Relaxed structures: Pnma BaCl2(001) on F-43m GaAs(111)A

3 cells of BaCl2(001) on 8 of GaAs(111)A, with [100] along [10-1]; the film is strained by +2.1% and −2.0% in the plane and +0.2% along its normal. The learned potential PET-MAD placed the film on the substrate, for up to three pairs of terminations. DFT then relaxed up to 6 Å on each side of the interface, with the rest of the substrate held and the rest of the film rigid, and the same atoms of each slab alone.

The interface (56 As, 24 Ba, 48 Cl and 56 Ga atoms), relaxed in r2SCAN+rVV10:
184
Lattice="7.9899 0 0 0 13.8389 0 0 0 56" pbc="T T F"
Ga 0 0.002 7.581
Ga 3.995 6.921 7.581
As 4 2.304 8.447
As 0.005 9.223 8.447
As 0.001 2.205 8.871
As 2.091 5.816 8.868
As 5.91 5.815 8.862
As 3.996 9.124 8.871
As 1.915 12.734 8.862
As 6.086 12.735 8.868
Ga 3.998 0.146 9.53
Ga 2.131 3.382 9.524
Ga 5.864 3.388 9.529
Ga 0.003 7.066 9.53
Ga 1.869 10.307 9.529
Ga 6.126 10.302 9.524
Ga 0.01 0 10.09
Ga 4.005 6.919 10.09
As 1.994 3.462 12.053
As 5.997 3.462 12.057
As 0.002 6.913 12.056
As 2.002 10.381 12.057
As 5.989 10.381 12.053
As 3.997 13.833 12.056
As 0.001 0.001 12.392
As 3.996 6.92 12.392
Ga 1.998 1.153 12.945
Ga 5.992 1.153 12.945
Ga 0 4.613 12.945
Ga 3.995 4.613 12.945
Ga 1.998 8.073 12.945
Ga 5.992 8.073 12.945
Ga 0 11.532 12.945
Ga 3.995 11.532 12.945
As 1.998 1.153 15.392
As 5.992 1.153 15.392
As 0 4.613 15.392
As 3.995 4.613 15.392
As 1.998 8.073 15.392
As 5.992 8.073 15.392
As 0 11.532 15.392
As 3.995 11.532 15.392
Ga 0 2.307 16.207
Ga 3.995 2.307 16.207
Ga 1.998 5.766 16.207
Ga 5.992 5.766 16.207
Ga 0 9.226 16.207
Ga 3.995 9.226 16.207
Ga 1.998 12.686 16.207
Ga 5.992 12.686 16.207
As 0 2.307 18.654
As 3.995 2.307 18.654
As 1.998 5.766 18.654
As 5.992 5.766 18.654
As 0 9.226 18.654
As 3.995 9.226 18.654
As 1.998 12.686 18.654
As 5.992 12.686 18.654
Ga 0 0 19.469
Ga 3.995 0 19.469
Ga 1.998 3.46 19.469
Ga 5.992 3.46 19.469
Ga 0 6.919 19.469
Ga 3.995 6.919 19.469
Ga 1.998 10.379 19.469
Ga 5.992 10.379 19.469
As 0 0 21.916
As 3.995 0 21.916
As 1.998 3.46 21.916
As 5.992 3.46 21.916
As 0 6.919 21.916
As 3.995 6.919 21.916
As 1.998 10.379 21.916
As 5.992 10.379 21.916
Ga 1.998 1.153 22.731
Ga 5.992 1.153 22.731
Ga 0 4.613 22.731
Ga 3.995 4.613 22.731
Ga 1.998 8.073 22.731
Ga 5.992 8.073 22.731
Ga 0 11.532 22.731
Ga 3.995 11.532 22.731
As 5.978 1.125 25.162
As 1.97 1.185 25.157
As 4.035 4.619 25.17
As 7.987 4.625 25.188
As 1.997 8.034 25.178
As 5.957 8.104 25.185
As 4.001 11.54 25.194
As 0.031 11.553 25.174
Ga 3.989 2.299 25.948
Ga 0.004 9.233 25.936
Ga 7.94 2.308 25.993
Ga 2.03 5.714 26.045
Ga 2.021 12.739 26.012
Ga 6.021 12.673 26.039
Ga 6.007 5.813 26.055
Ga 3.943 9.236 26.068
As 3.994 2.278 28.414
As 7.98 9.244 28.448
As 1.807 12.919 28.429
As 7.883 2.12 28.468
Ga 6.018 3.619 28.535
As 2.349 5.832 28.486
As 3.877 8.95 28.538
As 6.226 12.739 28.528
As 5.801 6.006 28.584
Ga 0.141 6.758 28.605
Ga 5.75 10.403 28.567
Ga 1.879 3.476 28.777
Ga 2.104 10.576 28.836
Ga 4.037 13.682 28.965
Ba 0.077 0.01 31.232
Cl 1.746 2.64 31.301
Cl 1.683 11.146 31.33
Cl 1.317 7.002 31.453
Cl 4.157 13.823 31.45
Ba 7.451 4.607 31.773
Cl 4.406 4.613 31.897
Ba 7.381 9.254 31.915
Cl 4.376 9.237 32.022
Cl 6.684 2.033 33.186
Cl 6.666 11.882 33.218
Cl 6.473 6.874 33.463
Ba 3.429 6.894 33.724
Ba 3.667 2.311 33.772
Ba 3.647 11.575 33.798
Cl 1.48 0.021 34.174
Cl 1.221 4.586 34.385
Cl 1.208 9.269 34.442
Cl 5.333 4.523 35.748
Cl 5.357 9.335 35.74
Cl 5.312 0.025 35.78
Ba 7.582 2.326 36.231
Ba 7.582 6.939 36.231
Ba 7.582 11.552 36.231
Cl 2.713 2.322 36.71
Cl 2.713 6.935 36.71
Cl 2.713 11.547 36.71
Cl 0.471 0.012 38.032
Cl 0.471 4.625 38.032
Cl 0.471 9.238 38.032
Ba 3.596 0.006 38.506
Ba 3.596 4.619 38.506
Ba 3.596 9.232 38.506
Cl 5.84 2.308 38.97
Cl 5.84 6.921 38.97
Cl 5.84 11.534 38.97
Cl 1.847 2.306 40.491
Cl 1.847 6.918 40.491
Cl 1.847 11.531 40.491
Ba 7.591 0.004 40.955
Ba 7.591 4.617 40.955
Ba 7.591 9.23 40.955
Cl 4.468 0.006 41.429
Cl 4.468 4.619 41.429
Cl 4.468 9.232 41.429
Cl 6.708 2.319 42.751
Cl 6.708 6.932 42.751
Cl 6.708 11.545 42.751
Ba 3.586 2.321 43.227
Ba 3.586 6.934 43.227
Ba 3.586 11.547 43.227
Cl 1.334 0.01 43.703
Cl 1.334 4.623 43.703
Cl 1.334 9.236 43.703
Cl 5.324 0.01 45.176
Cl 5.324 4.623 45.176
Cl 5.324 9.236 45.176
Ba 7.55 2.314 45.805
Ba 7.55 6.927 45.805
Ba 7.55 11.54 45.805
Cl 2.631 2.321 46.095
Cl 2.631 6.933 46.095
Cl 2.631 11.546 46.095
Cl 0.507 0.009 47.681
Ba 3.623 0.012 47.744
Cl 0.507 4.622 47.681
Ba 3.623 4.625 47.744
Cl 0.507 9.235 47.681
Ba 3.623 9.238 47.744
Cl 5.454 2.319 48.398
Cl 5.454 6.932 48.398
Cl 5.454 11.545 48.398

The strained slab of Pnma BaCl2(001) alone (24 Ba and 48 Cl atoms), relaxed in r2SCAN+rVV10:
72
Lattice="7.9899 0 0 0 13.8389 0 0 0 30.72" pbc="T T F"
Cl 1.447 2.326 6.69
Cl 1.446 6.936 6.69
Cl 1.441 11.548 6.684
Ba 7.602 0.016 7.344
Ba 7.603 4.632 7.348
Ba 7.599 9.244 7.344
Cl 4.478 0.018 7.406
Cl 4.478 4.631 7.405
Cl 4.478 9.243 7.402
Cl 6.616 2.323 9.001
Cl 6.617 6.94 9.004
Cl 6.618 11.552 9.001
Ba 3.544 2.324 9.284
Ba 3.544 6.937 9.286
Ba 3.544 11.548 9.285
Cl 1.324 0.015 9.909
Cl 1.315 4.632 9.915
Cl 1.316 9.248 9.914
Cl 5.32 0.02 11.396
Cl 5.308 4.632 11.386
Cl 5.314 9.249 11.388
Ba 7.562 2.337 11.869
Ba 7.562 6.95 11.869
Ba 7.562 11.563 11.869
Cl 2.693 2.333 12.348
Cl 2.693 6.946 12.348
Cl 2.693 11.559 12.348
Cl 0.451 0.023 13.67
Cl 0.451 4.636 13.67
Cl 0.451 9.249 13.67
Ba 3.577 0.018 14.144
Ba 3.577 4.63 14.144
Ba 3.577 9.243 14.144
Cl 5.82 2.319 14.608
Cl 5.82 6.932 14.608
Cl 5.82 11.545 14.608
Cl 1.827 2.317 16.13
Cl 1.827 6.93 16.13
Cl 1.827 11.543 16.13
Ba 7.572 0.015 16.593
Ba 7.572 4.628 16.593
Ba 7.572 9.241 16.593
Cl 4.448 0.018 17.067
Cl 4.448 4.631 17.067
Cl 4.448 9.244 17.067
Cl 6.689 2.33 18.389
Cl 6.689 6.943 18.389
Cl 6.689 11.556 18.389
Ba 3.566 2.332 18.866
Ba 3.566 6.945 18.866
Ba 3.566 11.558 18.866
Cl 1.314 0.021 19.341
Cl 1.314 4.635 19.341
Cl 1.314 9.247 19.341
Cl 5.305 0.021 20.814
Cl 5.305 4.634 20.814
Cl 5.305 9.247 20.814
Ba 7.53 2.325 21.443
Ba 7.53 6.938 21.443
Ba 7.53 11.551 21.443
Cl 2.611 2.332 21.733
Cl 2.611 6.945 21.733
Cl 2.611 11.558 21.733
Cl 0.487 0.021 23.319
Cl 0.487 4.633 23.319
Cl 0.487 9.246 23.319
Ba 3.604 0.023 23.382
Ba 3.604 4.636 23.382
Ba 3.604 9.249 23.382
Cl 5.434 2.331 24.036
Cl 5.434 6.944 24.036
Cl 5.434 11.557 24.036

The interface (56 As, 24 Ba, 48 Cl and 56 Ga atoms), relaxed in r2SCAN+rVV10:
184
Lattice="7.9899 0 0 0 13.8389 0 0 0 56" pbc="T T F"
As 4.051 2.331 7.277
As 7.944 2.33 7.279
As 5.997 5.704 7.274
As 3.949 9.249 7.279
As 0.056 9.25 7.277
As 2.002 12.624 7.274
Ga 0.418 0.232 8.376
Ga 3.59 0.231 8.373
Ga 2.004 2.982 8.373
Ga 5.997 3.459 8.354
Ga 4.413 7.151 8.376
Ga 7.585 7.151 8.373
Ga 5.999 9.901 8.373
Ga 2.002 10.379 8.354
As 2 3.481 10.782
As 5.994 3.458 10.808
As 0.018 6.909 10.785
As 3.98 6.908 10.785
As 1.999 10.378 10.808
As 5.995 10.4 10.782
As 4.013 13.829 10.785
As 7.974 13.827 10.785
Ga 1.998 1.155 11.61
Ga 5.993 1.17 11.606
Ga 4.011 4.605 11.607
Ga 7.975 4.605 11.606
Ga 1.998 8.089 11.606
Ga 5.993 8.075 11.61
Ga 0.016 11.524 11.607
Ga 3.98 11.525 11.606
As 1.998 1.153 14.064
As 5.992 1.153 14.064
As 0 4.613 14.064
As 3.995 4.613 14.064
As 1.998 8.073 14.064
As 5.992 8.073 14.064
As 0 11.532 14.064
As 3.995 11.532 14.064
Ga 0 2.307 14.879
Ga 3.995 2.307 14.879
Ga 1.998 5.766 14.879
Ga 5.992 5.766 14.879
Ga 0 9.226 14.879
Ga 3.995 9.226 14.879
Ga 1.998 12.686 14.879
Ga 5.992 12.686 14.879
As 0 2.307 17.326
As 3.995 2.307 17.326
As 1.998 5.766 17.326
As 5.992 5.766 17.326
As 0 9.226 17.326
As 3.995 9.226 17.326
As 1.998 12.686 17.326
As 5.992 12.686 17.326
Ga 0 0 18.141
Ga 3.995 0 18.141
Ga 1.998 3.46 18.141
Ga 5.992 3.46 18.141
Ga 0 6.919 18.141
Ga 3.995 6.919 18.141
Ga 1.998 10.379 18.141
Ga 5.992 10.379 18.141
As 0 0 20.587
As 3.995 0 20.587
As 1.998 3.46 20.587
As 5.992 3.46 20.587
As 0 6.919 20.587
As 3.995 6.919 20.587
As 1.998 10.379 20.587
As 5.992 10.379 20.587
Ga 1.998 1.153 21.403
Ga 5.992 1.153 21.403
Ga 0 4.613 21.403
Ga 3.995 4.613 21.403
Ga 1.998 8.073 21.403
Ga 5.992 8.073 21.403
Ga 0 11.532 21.403
Ga 3.995 11.532 21.403
As 1.998 1.153 23.849
As 5.992 1.153 23.849
As 0 4.613 23.849
As 3.995 4.613 23.849
As 1.998 8.073 23.849
As 5.992 8.073 23.849
As 0 11.532 23.849
As 3.995 11.532 23.849
Ga 5.991 5.769 24.293
Ga 5.99 12.671 24.539
Ga 4.006 2.31 24.726
Ga 7.987 2.315 24.703
Ga 0.001 9.206 24.705
Ga 2 5.793 24.776
Ga 3.981 9.207 24.756
Ga 2.003 12.709 24.857
As 5.972 5.74 26.579
As 6.01 12.653 26.923
As 4.121 2.318 27.226
As 7.922 2.326 27.189
As 7.974 9.062 27.221
As 2.004 5.829 27.337
As 3.916 9.085 27.343
Ga 5.952 10.342 27.404
Ga 2.027 3.437 27.458
As 2.029 12.826 27.481
Ga 6.024 3.758 27.994
Ga 7.671 6.634 28.022
Ga 1.893 10.421 28.029
Ga 4.312 6.648 28.077
Ga 7.756 0.027 28.196
Ga 4.341 0.04 28.267
As 5.999 5.639 29.765
As 6.096 0.547 29.909
Cl 1.413 10.123 30.315
Cl 1.572 0.771 31.322
Cl 1.567 5.297 31.287
Ba 7.495 3.033 31.869
Ba 7.647 7.558 31.91
Ba 7.585 12.37 31.983
Cl 4.388 3.067 32.1
Cl 4.435 7.793 32.101
Cl 4.388 12.12 32.206
Cl 6.875 9.923 33.554
Cl 6.622 0.762 33.698
Cl 6.655 5.372 33.659
Ba 3.537 0.741 33.909
Ba 3.566 5.352 33.915
Ba 3.823 9.94 34.182
Cl 1.325 3.053 34.546
Cl 1.431 7.689 34.504
Cl 1.397 12.232 34.568
Cl 5.435 3.065 36.096
Cl 5.438 7.717 36.052
Cl 5.446 12.186 36.054
Ba 7.674 0.742 36.524
Ba 7.674 5.355 36.524
Ba 7.674 9.968 36.524
Cl 2.806 0.737 37.003
Cl 2.806 5.35 37.003
Cl 2.806 9.963 37.003
Cl 0.563 3.041 38.325
Cl 0.563 7.653 38.325
Cl 0.563 12.266 38.325
Ba 3.689 3.035 38.799
Ba 3.689 7.648 38.799
Ba 3.689 12.261 38.799
Cl 5.933 0.724 39.263
Cl 5.933 5.337 39.263
Cl 5.933 9.95 39.263
Cl 1.939 0.721 40.784
Cl 1.939 5.334 40.784
Cl 1.939 9.947 40.784
Ba 7.684 3.033 41.248
Ba 7.684 7.646 41.248
Ba 7.684 12.259 41.248
Cl 4.56 3.035 41.722
Cl 4.56 7.648 41.722
Cl 4.56 12.261 41.722
Cl 6.801 0.734 43.044
Cl 6.801 5.347 43.044
Cl 6.801 9.96 43.044
Ba 3.679 0.737 43.52
Ba 3.679 5.35 43.52
Ba 3.679 9.963 43.52
Cl 1.427 3.039 43.996
Cl 1.427 7.652 43.996
Cl 1.427 12.265 43.996
Cl 5.417 3.038 45.469
Cl 5.417 7.651 45.469
Cl 5.417 12.264 45.469
Ba 7.642 0.73 46.098
Ba 7.642 5.343 46.098
Ba 7.642 9.956 46.098
Cl 2.724 0.736 46.388
Cl 2.724 5.349 46.388
Cl 2.724 9.962 46.388
Cl 0.6 3.038 47.974
Ba 3.716 3.041 48.037
Cl 0.6 7.651 47.974
Ba 3.716 7.654 48.037
Cl 0.6 12.264 47.974
Ba 3.716 12.267 48.037
Cl 5.547 0.735 48.691
Cl 5.547 5.348 48.691
Cl 5.547 9.961 48.691
